Relaxed structures: Pnma SrSnO3(010) on Amm2 KNbO3(010)

2 cells of SrSnO3(010) on 3 of KNbO3(010), with [001] along [001]; the film is strained by +4.0% and −0.3% in the plane and −0.9% along its normal. The learned potential PET-MAD placed the film on the substrate, for up to three pairs of terminations. DFT then relaxed up to 6 Å on each side of the interface, with the rest of the substrate held and the rest of the film rigid, and the same atoms of each slab alone.

The interface (21 K, 21 Nb, 123 O, 20 Sn and 20 Sr atoms), relaxed in r2SCAN+rVV10:
205
Lattice="0 5.7014 0 -11.8963 0 0 0 0 53.76" pbc="T T F"
O -9.913 1.568 7.189
O -5.947 1.568 7.189
O -1.982 1.568 7.189
K -11.895 0.03 8.154
K -7.929 0.03 8.154
K -3.964 0.03 8.154
O -7.931 3.104 8.444
O -3.966 3.104 8.444
O 0 3.104 8.444
Nb -9.914 2.7 8.543
Nb -5.949 2.7 8.543
Nb -1.983 2.7 8.543
O -9.914 4.515 9.773
O -5.948 4.515 9.773
O -1.983 4.515 9.773
O -9.914 1.567 9.977
O -5.949 1.567 9.977
O -1.984 1.567 9.977
O -7.932 0.091 11.314
O -3.967 0.091 11.314
O -0.002 0.091 11.314
K -11.893 2.858 11.339
K -7.928 2.858 11.339
K -3.962 2.858 11.339
Nb -9.899 5.601 11.291
Nb -5.934 5.601 11.291
Nb -1.968 5.601 11.291
O -9.914 1.504 12.732
O -5.948 1.504 12.732
O -1.983 1.504 12.732
O -9.914 4.355 12.706
O -5.948 4.355 12.706
O -1.983 4.355 12.706
Nb -9.914 2.756 14.14
Nb -5.948 2.756 14.14
Nb -1.983 2.756 14.14
O -7.931 2.938 14.14
O -3.965 2.938 14.14
O 0 2.938 14.14
K -7.931 5.684 14.14
K -3.965 5.684 14.14
K 0 5.684 14.14
O -9.914 1.504 15.548
O -5.948 1.504 15.548
O -1.983 1.504 15.548
O -9.914 4.355 15.573
O -5.948 4.355 15.573
O -1.983 4.355 15.573
O -7.931 0.087 16.981
O -3.965 0.087 16.981
O 0 0.087 16.981
K -7.931 2.833 16.981
K -3.965 2.833 16.981
K 0 2.833 16.981
Nb -9.914 5.606 16.981
Nb -5.948 5.606 16.981
Nb -1.983 5.606 16.981
O -9.914 1.504 18.415
O -5.948 1.504 18.415
O -1.983 1.504 18.415
O -9.914 4.355 18.389
O -5.948 4.355 18.389
O -1.983 4.355 18.389
Nb -9.914 2.756 19.823
Nb -5.948 2.756 19.823
Nb -1.983 2.756 19.823
O -7.931 2.938 19.823
O -3.965 2.938 19.823
O 0 2.938 19.823
K -7.931 5.684 19.823
K -3.965 5.684 19.823
K 0 5.684 19.823
O -9.921 1.476 21.214
O -5.941 1.456 21.205
O -1.978 4.354 21.194
O -1.985 1.5 21.288
O -9.926 4.327 21.264
O -5.937 4.314 21.274
O -3.932 0.011 22.649
O -0.023 0.017 22.641
K -11.816 2.799 22.625
K -7.943 2.789 22.635
K -4.07 2.814 22.607
Nb -1.979 5.673 22.564
O -7.931 0.004 22.66
Nb -9.908 5.581 22.719
Nb -5.959 5.613 22.718
O -1.978 4.113 23.865
O -5.917 1.384 24.028
O -9.934 1.382 24.073
O -9.931 4.271 24.101
O -5.935 4.277 24.133
O -1.952 1.179 24.264
Nb -2.065 2.871 25.202
O -7.918 2.56 25.306
O -11.891 2.805 25.446
O -3.951 2.794 25.392
Nb -9.977 2.707 25.537
Nb -6.063 2.76 25.517
K -3.991 5.579 25.619
K -7.948 5.661 25.55
K -11.886 5.539 25.66
O -1.983 4.009 26.691
O -5.721 1.348 26.806
O -10.125 1.33 26.891
O -9.399 3.988 26.925
O -6.466 4.003 27.021
O -3.324 0.266 28.337
Sn -7.984 3.604 28.364
O -0.332 5.564 28.449
Sn -11.119 1.502 28.636
Sn -4.838 1.558 28.583
Sn -2.035 4.376 28.615
O -0.677 2.8 29.023
O -3.632 3.089 29.024
O -6.609 2.361 29.203
O -9.523 2.634 29.249
O -7.832 4.636 30.197
Sr -2.199 1.465 30.527
O -10.844 0.881 30.597
O -4.83 0.908 30.561
Sr -11.155 4.179 30.574
Sr -5.204 4.173 30.603
O -1.927 4.697 30.623
Sr -8.145 1.288 30.764
O -6.649 2.64 32.297
O -0.711 2.616 32.284
O -9.628 2.953 32.299
O -3.696 2.969 32.281
Sn -4.971 1.357 32.541
Sn -7.988 4.183 32.52
Sn -10.975 1.348 32.553
Sn -2.029 4.225 32.567
O -9.275 0.079 32.817
O -6.374 5.482 32.754
O -3.369 0.093 32.913
O -0.368 5.457 32.905
Sr -7.779 1.303 34.544
Sr -1.831 1.303 34.544
O -11.049 1.743 34.544
O -5.1 1.743 34.544
O -8.097 3.798 34.544
O -2.149 3.798 34.544
Sr -10.745 4.246 34.544
Sr -4.797 4.246 34.544
O -9.276 0.111 36.26
O -3.328 0.111 36.26
O -6.304 5.434 36.254
O -0.356 5.434 36.254
Sn -10.952 1.346 36.545
Sn -5.003 1.346 36.545
Sn -7.978 4.198 36.545
Sn -2.03 4.198 36.545
O -6.679 2.583 36.83
O -0.731 2.583 36.83
O -9.651 2.96 36.837
O -3.703 2.96 36.837
O -10.855 0.949 38.546
O -4.907 0.949 38.546
Sr -8.175 1.391 38.546
Sr -2.227 1.391 38.546
Sr -11.159 4.147 38.547
Sr -5.211 4.147 38.547
O -7.86 4.598 38.546
O -1.912 4.598 38.546
O -6.679 2.583 40.263
O -0.731 2.583 40.263
O -9.652 2.961 40.257
O -3.704 2.961 40.257
Sn -10.951 1.346 40.547
Sn -5.003 1.346 40.547
Sn -7.978 4.198 40.547
Sn -2.03 4.198 40.547
O -9.275 0.111 40.831
O -3.327 0.111 40.831
O -6.304 5.433 40.84
O -0.356 5.433 40.84
Sr -7.754 1.302 42.512
Sr -1.806 1.302 42.512
O -11.073 1.747 42.546
O -5.125 1.747 42.546
O -8.104 3.798 42.546
O -2.156 3.798 42.546
Sr -10.729 4.241 42.514
Sr -4.78 4.241 42.514
O -9.243 0.155 44.244
O -3.295 0.155 44.244
O -6.27 5.392 44.245
O -0.321 5.392 44.245
Sn -10.971 1.357 44.55
Sn -5.023 1.357 44.55
Sn -7.998 4.19 44.55
Sn -2.05 4.19 44.55
O -6.739 2.533 44.794
O -0.791 2.533 44.794
O -9.713 3.014 44.793
O -3.765 3.014 44.793
Sr -8.261 1.272 46.34
Sr -2.312 1.272 46.34
Sr -11.237 4.274 46.341
Sr -5.288 4.274 46.341
O -10.821 1.022 46.539
O -4.873 1.022 46.539
O -7.849 4.526 46.538
O -1.901 4.526 46.538

The strained slab of Pnma SrSnO3(010) alone (60 O, 20 Sn and 20 Sr atoms), relaxed in r2SCAN+rVV10:
100
Lattice="0 5.7014 0 -11.8963 0 0 0 0 32" pbc="T T F"
O -9.34 0.065 6.929
O -3.393 0.064 6.93
O -6.364 5.455 6.919
O -0.416 5.455 6.92
Sn -10.993 1.289 7.135
Sn -5.045 1.289 7.134
Sn -8.017 4.234 7.135
Sn -2.069 4.233 7.135
O -6.613 2.666 7.33
O -0.665 2.667 7.33
O -9.586 2.856 7.331
O -3.638 2.855 7.33
Sr -8.155 1.378 9.034
Sr -2.207 1.377 9.034
Sr -11.126 4.147 9.031
Sr -5.176 4.147 9.03
O -10.884 0.977 9.108
O -4.936 0.977 9.107
O -7.899 4.548 9.107
O -1.953 4.547 9.107
O -6.687 2.572 10.805
O -0.739 2.572 10.804
O -9.659 2.951 10.795
O -3.711 2.951 10.795
Sn -10.956 1.345 11.101
Sn -5.008 1.345 11.101
Sn -7.98 4.181 11.101
Sn -2.033 4.181 11.101
O -9.285 0.098 11.37
O -3.337 0.098 11.37
O -6.312 5.427 11.378
O -0.364 5.427 11.377
Sr -7.787 1.294 13.09
Sr -1.839 1.294 13.09
O -11.056 1.734 13.089
O -5.108 1.734 13.089
O -8.104 3.789 13.089
O -2.156 3.789 13.089
Sr -10.753 4.237 13.09
Sr -4.805 4.237 13.09
O -9.284 0.101 14.806
O -3.336 0.101 14.806
O -6.312 5.425 14.799
O -0.364 5.425 14.799
Sn -10.959 1.337 15.091
Sn -5.011 1.337 15.091
Sn -7.985 4.189 15.091
Sn -2.037 4.189 15.091
O -6.686 2.574 15.376
O -0.738 2.574 15.376
O -9.659 2.951 15.383
O -3.71 2.951 15.383
O -10.863 0.94 17.092
O -4.915 0.94 17.092
Sr -8.183 1.382 17.092
Sr -2.235 1.382 17.092
Sr -11.166 4.138 17.092
Sr -5.218 4.138 17.092
O -7.868 4.588 17.092
O -1.919 4.588 17.092
O -6.687 2.574 18.809
O -0.739 2.574 18.809
O -9.66 2.952 18.802
O -3.712 2.952 18.802
Sn -10.959 1.337 19.093
Sn -5.011 1.337 19.093
Sn -7.986 4.189 19.093
Sn -2.037 4.189 19.093
O -9.283 0.102 19.377
O -3.335 0.102 19.377
O -6.312 5.424 19.386
O -0.363 5.424 19.386
Sr -7.762 1.293 21.058
Sr -1.814 1.293 21.058
O -11.081 1.738 21.091
O -5.133 1.738 21.091
O -8.112 3.789 21.092
O -2.164 3.789 21.092
Sr -10.736 4.232 21.059
Sr -4.788 4.232 21.059
O -9.251 0.146 22.789
O -3.303 0.146 22.789
O -6.277 5.383 22.791
O -0.329 5.383 22.791
Sn -10.979 1.348 23.096
Sn -5.031 1.348 23.096
Sn -8.005 4.181 23.096
Sn -2.057 4.181 23.096
O -6.747 2.524 23.339
O -0.799 2.524 23.339
O -9.721 3.005 23.339
O -3.773 3.005 23.339
Sr -8.268 1.263 24.886
Sr -2.32 1.263 24.886
Sr -11.244 4.265 24.887
Sr -5.296 4.265 24.887
O -10.829 1.012 25.084
O -4.881 1.012 25.084
O -7.856 4.517 25.084
O -1.908 4.517 25.084

The interface (21 K, 21 Nb, 123 O, 20 Sn and 20 Sr atoms), relaxed in r2SCAN+rVV10:
205
Lattice="0 5.7014 0 -11.8963 0 0 0 0 53.76" pbc="T T F"
O -9.913 1.568 7.147
O -5.947 1.568 7.147
O -1.982 1.568 7.147
K -11.895 0.03 8.112
K -7.929 0.03 8.112
K -3.964 0.03 8.112
O -7.931 3.104 8.403
O -3.966 3.104 8.403
O 0 3.104 8.403
Nb -9.914 2.7 8.501
Nb -5.949 2.7 8.501
Nb -1.983 2.7 8.501
O -9.914 4.515 9.732
O -5.948 4.515 9.732
O -1.983 4.515 9.732
O -9.914 1.567 9.935
O -5.949 1.567 9.935
O -1.984 1.567 9.935
Nb -9.899 5.601 11.249
Nb -5.934 5.601 11.249
Nb -1.968 5.601 11.249
O -7.932 0.091 11.272
O -3.967 0.091 11.272
O -0.002 0.091 11.272
K -11.893 2.858 11.297
K -7.928 2.858 11.297
K -3.962 2.858 11.297
O -9.914 1.504 12.69
O -5.948 1.504 12.69
O -1.983 1.504 12.69
O -9.914 4.355 12.665
O -5.948 4.355 12.665
O -1.983 4.355 12.665
Nb -9.914 2.756 14.098
Nb -5.948 2.756 14.098
Nb -1.983 2.756 14.098
O -7.931 2.938 14.098
O -3.965 2.938 14.098
O 0 2.938 14.098
K -7.931 5.684 14.098
K -3.965 5.684 14.098
K 0 5.684 14.098
O -9.914 1.504 15.506
O -5.948 1.504 15.506
O -1.983 1.504 15.506
O -9.914 4.355 15.531
O -5.948 4.355 15.531
O -1.983 4.355 15.531
O -7.931 0.087 16.939
O -3.965 0.087 16.939
O 0 0.087 16.939
K -7.931 2.833 16.939
K -3.965 2.833 16.939
K 0 2.833 16.939
Nb -9.914 5.606 16.939
Nb -5.948 5.606 16.939
Nb -1.983 5.606 16.939
O -9.914 4.355 18.348
O -5.948 4.355 18.348
O -1.983 4.355 18.348
O -9.914 1.504 18.373
O -5.948 1.504 18.373
O -1.983 1.504 18.373
Nb -9.914 2.756 19.781
Nb -5.948 2.756 19.781
Nb -1.983 2.756 19.781
O -7.931 2.938 19.781
O -3.965 2.938 19.781
O 0 2.938 19.781
K -7.931 5.684 19.781
K -3.965 5.684 19.781
K 0 5.684 19.781
O -9.898 1.468 21.18
O -5.963 1.47 21.174
O -1.978 1.494 21.159
O -9.904 4.296 21.239
O -5.955 4.295 21.234
O -1.978 4.354 21.281
K -7.927 2.838 22.506
O -11.865 0.084 22.608
O -7.924 0.052 22.623
O -3.991 0.092 22.584
K -3.855 2.871 22.624
K -0.121 2.87 22.636
Nb -9.951 5.616 22.564
Nb -5.917 5.605 22.567
Nb -1.994 5.692 22.772
O -5.933 1.54 23.943
O -9.892 1.524 23.957
O -1.989 1.495 23.994
O -9.965 4.517 24.142
O -5.866 4.508 24.132
O -2.002 4.392 24.169
Nb -9.879 2.798 25.249
O -7.913 3.234 25.205
K -7.927 0.09 25.3
Nb -6.011 2.768 25.271
O -11.777 3.042 25.615
K -11.872 0.093 25.697
K -4.04 0.101 25.731
O -4.08 3.081 25.723
Nb -2.022 2.943 25.768
O -1.975 1.387 26.696
O -6.298 1.748 26.763
O -9.607 1.899 26.82
O -1.814 4.04 27.241
Sr -11.128 3.133 28.442
Sr -8.212 0.587 28.503
O -10.861 5.596 28.536
Sr -5.293 3.15 28.588
O -7.772 3.813 28.598
O -4.683 5.549 28.566
Sr -2.169 0.219 28.741
O -0.697 1.716 30.095
O -6.636 1.593 30.235
O -9.639 2.013 30.215
O -3.611 1.99 30.155
Sn -10.896 0.343 30.462
Sn -4.991 0.302 30.468
Sn -7.954 3.293 30.494
Sn -2.015 3.146 30.665
O -0.462 4.469 30.709
O -3.246 4.755 30.874
O -6.246 4.434 30.95
O -9.289 4.838 30.964
Sr -7.703 0.312 32.512
O -11.133 0.741 32.475
O -5.004 0.738 32.492
O -8.057 2.785 32.509
Sr -10.67 3.24 32.487
Sr -4.812 3.215 32.545
Sr -1.794 0.256 32.582
O -2.106 2.695 32.575
O -6.269 4.415 34.224
O -0.321 4.415 34.224
O -9.245 4.792 34.218
O -3.297 4.792 34.218
Sn -10.919 0.327 34.509
Sn -4.971 0.327 34.509
Sn -7.945 3.179 34.509
Sn -1.997 3.179 34.509
O -6.644 1.565 34.801
O -0.696 1.565 34.801
O -9.62 1.942 34.794
O -3.672 1.942 34.794
Sr -8.152 0.378 36.511
Sr -2.204 0.378 36.511
Sr -11.117 3.134 36.51
Sr -5.169 3.134 36.51
O -7.848 3.576 36.511
O -1.9 3.576 36.511
O -10.801 5.629 36.51
O -4.853 5.629 36.51
O -6.646 1.564 38.22
O -0.698 1.564 38.22
O -9.621 1.942 38.227
O -3.673 1.942 38.227
Sn -10.919 0.328 38.512
Sn -4.971 0.328 38.512
Sn -7.945 3.179 38.512
Sn -1.996 3.179 38.512
O -6.269 4.414 38.796
O -0.32 4.414 38.796
O -9.245 4.793 38.804
O -3.297 4.793 38.804
Sr -7.738 0.279 40.513
Sr -1.79 0.279 40.513
O -11.038 0.727 40.513
O -5.09 0.727 40.513
O -8.042 2.782 40.513
O -2.094 2.782 40.513
Sr -10.721 3.222 40.513
Sr -4.773 3.222 40.513
O -6.269 4.415 42.228
O -0.321 4.415 42.228
O -9.245 4.792 42.222
O -3.297 4.792 42.222
Sn -10.916 0.333 42.505
Sn -4.968 0.333 42.505
Sn -7.942 3.171 42.505
Sn -1.993 3.171 42.505
O -6.651 1.559 42.806
O -0.703 1.559 42.806
O -9.626 1.948 42.801
O -3.678 1.948 42.801
O -7.858 3.542 44.495
O -1.91 3.542 44.495
O -10.829 5.666 44.496
O -4.88 5.666 44.496
Sr -8.125 0.37 44.578
Sr -2.177 0.37 44.578
Sr -11.094 3.139 44.577
Sr -5.145 3.139 44.577
O -6.576 1.656 46.272
O -0.628 1.656 46.272
O -9.546 1.851 46.273
O -3.598 1.851 46.273
Sn -10.954 0.282 46.475
Sn -5.006 0.282 46.475
Sn -7.979 3.225 46.475
Sn -2.031 3.225 46.475
O -6.321 4.442 46.686
O -0.373 4.442 46.686
O -9.299 4.763 46.686
O -3.35 4.763 46.686

The strained slab of Pnma SrSnO3(010) alone (60 O, 20 Sn and 20 Sr atoms), relaxed in r2SCAN+rVV10:
100
Lattice="0 5.7014 0 -11.8963 0 0 0 0 32" pbc="T T F"
O -7.758 3.46 6.919
O -1.81 3.459 6.919
O -10.733 5.639 6.919
O -4.783 5.639 6.919
Sr -8.189 0.194 7.115
Sr -2.239 0.193 7.115
Sr -11.162 3.204 7.115
Sr -5.213 3.204 7.115
O -6.663 1.456 8.66
O -0.714 1.457 8.66
O -9.636 1.94 8.661
O -3.688 1.941 8.662
Sn -10.895 0.283 8.902
Sn -4.947 0.283 8.902
Sn -7.92 3.115 8.902
Sn -1.973 3.115 8.902
O -6.193 4.321 9.214
O -0.245 4.321 9.214
O -9.168 4.778 9.214
O -3.219 4.778 9.214
Sr -7.675 0.229 10.939
Sr -1.727 0.229 10.939
O -10.996 0.672 10.912
O -5.048 0.672 10.912
O -8.017 2.726 10.912
O -2.069 2.726 10.912
Sr -10.649 3.17 10.94
Sr -4.701 3.17 10.94
O -6.222 4.361 12.622
O -0.274 4.361 12.622
O -9.198 4.739 12.616
O -3.25 4.739 12.616
Sn -10.872 0.274 12.907
Sn -4.924 0.274 12.907
Sn -7.898 3.126 12.907
Sn -1.949 3.126 12.907
O -6.597 1.512 13.199
O -0.649 1.512 13.199
O -9.573 1.889 13.192
O -3.625 1.889 13.192
Sr -8.105 0.325 14.909
Sr -2.157 0.325 14.909
Sr -11.07 3.081 14.908
Sr -5.122 3.081 14.908
O -7.801 3.523 14.908
O -1.853 3.523 14.908
O -10.754 5.576 14.908
O -4.806 5.576 14.908
O -6.598 1.511 16.618
O -0.65 1.511 16.618
O -9.574 1.889 16.625
O -3.626 1.889 16.625
Sn -10.872 0.274 16.91
Sn -4.924 0.274 16.91
Sn -7.897 3.126 16.909
Sn -1.949 3.126 16.909
O -6.221 4.361 17.194
O -0.273 4.361 17.194
O -9.198 4.74 17.202
O -3.25 4.74 17.202
Sr -7.691 0.226 18.911
Sr -1.743 0.226 18.911
O -10.991 0.674 18.91
O -5.043 0.674 18.91
O -7.995 2.728 18.91
O -2.046 2.728 18.91
Sr -10.674 3.169 18.91
Sr -4.726 3.169 18.91
O -6.222 4.361 20.626
O -0.274 4.361 20.626
O -9.198 4.739 20.62
O -3.25 4.739 20.62
Sn -10.869 0.28 20.902
Sn -4.921 0.28 20.902
Sn -7.894 3.118 20.903
Sn -1.946 3.118 20.903
O -6.604 1.505 21.204
O -0.655 1.505 21.204
O -9.579 1.895 21.199
O -3.631 1.895 21.199
O -7.811 3.488 22.893
O -1.862 3.488 22.893
O -10.781 5.613 22.893
O -4.833 5.613 22.893
Sr -8.078 0.317 22.976
Sr -2.129 0.317 22.976
Sr -11.046 3.085 22.974
Sr -5.098 3.085 22.974
O -6.529 1.603 24.669
O -0.581 1.603 24.669
O -9.499 1.798 24.671
O -3.551 1.798 24.671
Sn -10.907 0.229 24.873
Sn -4.958 0.229 24.873
Sn -7.932 3.172 24.873
Sn -1.984 3.172 24.873
O -6.274 4.389 25.084
O -0.326 4.389 25.084
O -9.251 4.71 25.084
O -3.303 4.71 25.084
